Relaxed structures: monolayer PtSe2 on Ta(100)

The learned potential PET-MAD placed the sheet on the contact. DFT then relaxed the sheet and the contact's outer planes.

The sheet on a slab of the contact (Pt11Se22Ta60), relaxed in r2SCAN+rVV10:
93
Lattice="-1.8422 9.5725 0 -12.8956 -3.1908 0 0 0 25.6437" pbc="T T F"
Ta -9.672 -2.393 6.997
Ta -6.448 -1.595 6.997
Ta -3.224 -0.798 6.997
Ta 0 0 6.997
Ta -10.286 0.798 6.997
Ta -7.062 1.595 6.997
Ta -3.838 2.393 6.997
Ta -0.614 3.191 6.997
Ta -10.9 3.988 6.997
Ta -7.676 4.786 6.997
Ta -4.452 5.584 6.997
Ta -1.228 6.382 6.997
Ta -11.591 -1.197 8.448
Ta -8.367 -0.399 8.448
Ta -5.143 0.399 8.448
Ta -1.919 1.197 8.448
Ta -12.205 1.994 8.448
Ta -8.981 2.792 8.448
Ta -5.757 3.59 8.448
Ta -2.533 4.387 8.448
Ta -12.819 5.185 8.448
Ta -9.595 5.983 8.448
Ta -6.371 6.78 8.448
Ta -3.147 7.578 8.448
Ta -9.672 -2.393 10.123
Ta -6.448 -1.595 10.123
Ta -3.224 -0.798 10.123
Ta 0 0 10.123
Ta -10.286 0.798 10.123
Ta -7.062 1.595 10.123
Ta -3.838 2.393 10.123
Ta -0.614 3.191 10.123
Ta -10.9 3.988 10.123
Ta -7.676 4.786 10.123
Ta -4.452 5.584 10.123
Ta -1.228 6.382 10.123
Ta -11.593 -1.203 11.74
Ta -3.129 7.571 11.738
Ta -8.332 -0.416 11.803
Ta -1.9 1.205 11.809
Ta -12.25 2.019 11.809
Ta -8.988 2.802 11.806
Ta -5.74 3.556 11.789
Ta -2.559 4.381 11.802
Ta -12.85 5.18 11.799
Ta -9.603 5.978 11.801
Ta -6.366 6.783 11.784
Ta -5.119 0.396 11.873
Ta -10.317 0.822 13.348
Ta -0.678 3.256 13.341
Ta -4.429 5.62 13.302
Ta -4.973 8.745 13.263
Ta -1.869 9.541 13.347
Ta -7.715 4.885 13.383
Ta -1.316 6.384 13.449
Ta -11.457 7.112 13.417
Ta -7.021 1.543 13.522
Ta -11.097 4.063 13.491
Ta -8.157 7.895 13.548
Ta -3.673 2.282 13.604
Se -11.595 -1.131 14.516
Se -8.339 -0.453 14.635
Se -9.161 2.834 14.623
Se -5.68 3.579 14.585
Se -12.849 2.933 15.649
Se -11.169 5.699 15.607
Se -3.634 -0.352 15.725
Se -7.588 6.148 15.718
Se -3.668 6.175 15.735
Se -1.595 2.95 15.796
Se -1.933 9.295 15.996
Pt -7.363 2.53 16.37
Pt -5.852 -1.1 16.477
Pt -3.682 1.925 16.584
Pt -1.861 5.034 17.124
Pt -5.616 5.158 17.06
Pt -12.962 4.973 17.194
Pt -9.338 5.18 17.202
Pt -3.76 8.207 17.237
Pt -12.942 -1.378 17.463
Se -5.758 1.102 17.528
Pt -9.746 -0.844 17.777
Se -8.77 1.321 18.039
Pt -11.089 1.573 18.039
Se -9.467 7.616 17.979
Se -3.82 3.864 18.116
Se -7.459 4.25 18.407
Se -11.108 3.988 18.547
Se -1.909 7.112 18.545
Se -11.162 -2.532 18.67
Se -13.188 0.742 18.716
Se -1.922 0.665 18.671
Se -5.376 6.998 18.664

The sheet on a slab of the contact (Pt11Se22Ta72), relaxed in r2SCAN+rVV10:
105
Lattice="-1.8422 9.5725 0 -12.8956 -3.1908 0 0 0 27.5615" pbc="T T F"
Ta -11.591 -1.197 7.024
Ta -8.367 -0.399 7.024
Ta -5.143 0.399 7.024
Ta -1.919 1.197 7.024
Ta -12.205 1.994 7.024
Ta -8.981 2.792 7.024
Ta -5.757 3.59 7.024
Ta -2.533 4.387 7.024
Ta -12.819 5.185 7.024
Ta -9.595 5.983 7.024
Ta -6.371 6.78 7.024
Ta -3.147 7.578 7.024
Ta -9.672 -2.393 8.478
Ta -6.448 -1.595 8.478
Ta -3.224 -0.798 8.478
Ta 0 0 8.478
Ta -10.286 0.798 8.478
Ta -7.062 1.595 8.478
Ta -3.838 2.393 8.478
Ta -0.614 3.191 8.478
Ta -10.9 3.988 8.478
Ta -7.676 4.786 8.478
Ta -4.452 5.584 8.478
Ta -1.228 6.382 8.478
Ta -11.591 -1.197 10.126
Ta -8.367 -0.399 10.126
Ta -5.143 0.399 10.126
Ta -1.919 1.197 10.126
Ta -12.205 1.994 10.126
Ta -8.981 2.792 10.126
Ta -5.757 3.59 10.126
Ta -2.533 4.387 10.126
Ta -12.819 5.185 10.126
Ta -9.595 5.983 10.126
Ta -6.371 6.78 10.126
Ta -3.147 7.578 10.126
Ta -9.672 -2.393 11.851
Ta -6.448 -1.595 11.851
Ta -3.224 -0.798 11.851
Ta 0 0 11.851
Ta -10.286 0.798 11.851
Ta -7.062 1.595 11.851
Ta -3.838 2.393 11.851
Ta -0.614 3.191 11.851
Ta -10.9 3.988 11.851
Ta -7.676 4.786 11.851
Ta -4.452 5.584 11.851
Ta -1.228 6.382 11.851
Ta -5.143 0.42 13.445
Ta -1.9 1.194 13.44
Ta -12.221 1.995 13.439
Ta -9.613 5.993 13.436
Ta -11.621 -1.177 13.458
Ta -8.377 -0.406 13.461
Ta -9.011 2.784 13.455
Ta -5.761 3.604 13.48
Ta -2.517 4.399 13.481
Ta -12.82 5.179 13.49
Ta -6.35 6.761 13.467
Ta -3.108 7.551 13.508
Ta -3.207 -0.782 15.047
Ta -10.338 0.807 15.004
Ta -10.971 3.937 15.041
Ta -9.802 -2.292 15.073
Ta -6.428 -1.567 15.131
Ta -7.17 1.627 15.111
Ta -3.874 2.533 15.113
Ta -0.635 3.232 15.062
Ta -7.641 4.729 15.139
Ta -14.023 3.137 15.172
Ta -4.299 5.52 15.217
Ta -14.652 6.313 15.154
Se -9.719 5.945 16.187
Se -5.123 0.542 16.303
Se -1.877 1.181 16.297
Se -6.273 6.745 16.341
Pt -8.339 -0.42 16.515
Se -7.764 3.101 17.196
Se -2.496 7.219 17.166
Se -11.715 3.948 17.548
Se -4.251 3.881 17.506
Se -11.643 -2.508 17.567
Se -13.607 0.789 17.559
Se -10.171 0.767 17.587
Pt -8.123 6.229 18.178
Pt -4.557 6.306 18.382
Se -7.017 -0.943 18.647
Pt -0.933 -0.168 18.591
Pt -13.608 2.948 18.749
Pt -9.791 2.838 18.806
Pt -11.697 6.048 18.847
Pt -11.805 -0.367 18.953
Pt -5.007 0.422 19.031
Pt -6.108 2.924 19.009
Pt -2.481 3.064 18.999
Se -4.931 8.517 19.51
Se -6.402 5.432 19.684
Se -9.647 5.16 19.811
Se -0.809 1.75 20.151
Se -11.738 1.865 20.201
Se -7.961 1.904 20.213
Se -10.142 -1.632 20.323
Se -4.233 2.216 20.448
Se -14.314 4.681 20.366
Se -2.562 5.78 20.36
